Relaxed surfaces of Ni2SnSeTe2 (P21)

Miller indices refer to the conventional cell with roughly a = 6.2 Å, b = 6.3 Å, c = 6.3 Å, beta = 90.5°. A slab's termination, or an adsorbate's site, needn't be the most stable one. Unless it was free, the lattice is the bulk crystal's, which may come from another functional.

A (001) slab (8 Ni, 4 Se, 4 Sn and 8 Te atoms), relaxed in RPBE:
24
Lattice="6.3141 0 0 0 6.3376 0 0 0 25.4946" pbc="T T F"
Te 0.919 4.218 7.048
Se 2.218 0.961 7.32
Ni 0.112 0.061 8.123
Ni 2.999 3.123 8.073
Te 5.421 2.39 8.54
Sn 3.89 5.581 8.679
Sn 2.299 2.194 10.445
Te 0.821 5.382 10.365
Ni 6.159 3.081 11.138
Ni 3.1 6.13 11.287
Te 5.413 0.733 11.983
Se 3.915 3.866 11.967
Se 2.291 0.697 13.528
Te 0.793 3.902 13.511
Ni 3.106 2.961 14.208
Ni 0.047 6.249 14.356
Sn 3.907 5.363 15.049
Te 5.385 2.214 15.129
Sn 2.316 2.413 16.815
Te 0.785 5.559 16.955
Ni 6.095 3.23 17.371
Ni 3.207 6.292 17.422
Se 3.988 4.13 18.175
Te 5.287 1.049 18.446

A (001) slab with H added as an adsorbate (1 H, 8 Ni, 4 Se, 4 Sn and 8 Te atoms), relaxed in RPBE with the first 16 atoms held:
25
Lattice="6.3141 0 0 0 6.3376 0 0 0 25.4946" pbc="T T F"
Te 0.919 4.218 5.798
Se 2.218 0.961 6.07
Ni 2.999 3.123 6.823
Ni 0.112 0.061 6.873
Te 5.421 2.39 7.29
Sn 3.89 5.581 7.429
Te 0.821 5.382 9.115
Sn 2.299 2.194 9.195
Ni 6.159 3.081 9.888
Ni 3.1 6.13 10.037
Te 5.413 0.733 10.733
Se 3.915 3.866 10.717
Se 2.291 0.697 12.278
Te 0.793 3.902 12.261
Ni 3.106 2.961 12.958
Ni 0.047 6.249 13.106
Sn 3.901 5.358 13.782
Te 5.402 2.227 13.887
Sn 2.354 2.363 15.576
Te 0.759 5.544 15.648
Ni 6.181 3.136 16.183
Ni 3.16 6.218 16.162
Se 3.978 4.09 16.951
Te 5.215 0.966 17.212
H 0.864 3.071 17.31

A (001) slab with H added as an adsorbate (1 H, 8 Ni, 4 Se, 4 Sn and 8 Te atoms), relaxed in RPBE with the first 16 atoms held:
25
Lattice="6.3141 0 0 0 6.3376 0 0 0 25.4946" pbc="T T F"
Te 0.919 4.218 5.798
Se 2.218 0.961 6.07
Ni 2.999 3.123 6.823
Ni 0.112 0.061 6.873
Te 5.421 2.39 7.29
Sn 3.89 5.581 7.429
Te 0.821 5.382 9.115
Sn 2.299 2.194 9.195
Ni 6.159 3.081 9.888
Ni 3.1 6.13 10.037
Te 5.413 0.733 10.733
Se 3.915 3.866 10.717
Se 2.291 0.697 12.278
Te 0.793 3.902 12.261
Ni 3.106 2.961 12.958
Ni 0.047 6.249 13.106
Te 5.429 2.205 13.907
Sn 3.878 5.399 13.868
H 2.559 2.769 14.408
Te 0.704 5.367 15.777
Sn 2.116 2.16 16.257
Ni 5.956 3.056 16.286
Ni 3.097 6.076 16.344
Se 3.9 3.967 17.166
Te 5.219 0.824 17.287

A (001) slab with CO added as an adsorbate (1 C, 8 Ni, 1 O, 4 Se, 4 Sn and 8 Te atoms), relaxed in RPBE with the first 16 atoms held:
26
Lattice="6.3141 0 0 0 6.3376 0 0 0 25.4946" pbc="T T F"
Te 0.919 4.218 5.798
Se 2.218 0.961 6.07
Ni 2.999 3.123 6.823
Ni 0.112 0.061 6.873
Te 5.421 2.39 7.29
Sn 3.89 5.581 7.429
Te 0.821 5.382 9.115
Sn 2.299 2.194 9.195
Ni 6.159 3.081 9.888
Ni 3.1 6.13 10.037
Te 5.413 0.733 10.733
Se 3.915 3.866 10.717
Se 2.291 0.697 12.278
Te 0.793 3.902 12.261
Ni 3.106 2.961 12.958
Ni 0.047 6.249 13.106
Sn 3.886 5.356 13.762
Te 5.419 2.214 13.96
Sn 2.333 2.298 15.459
Te 0.698 5.531 15.578
Ni 3.057 6.153 16.127
Ni 6.119 3.12 16.363
Se 3.832 4.037 16.954
Te 5.061 0.828 17.21
C 0.54 3.282 17.991
O 0.883 3.386 19.089
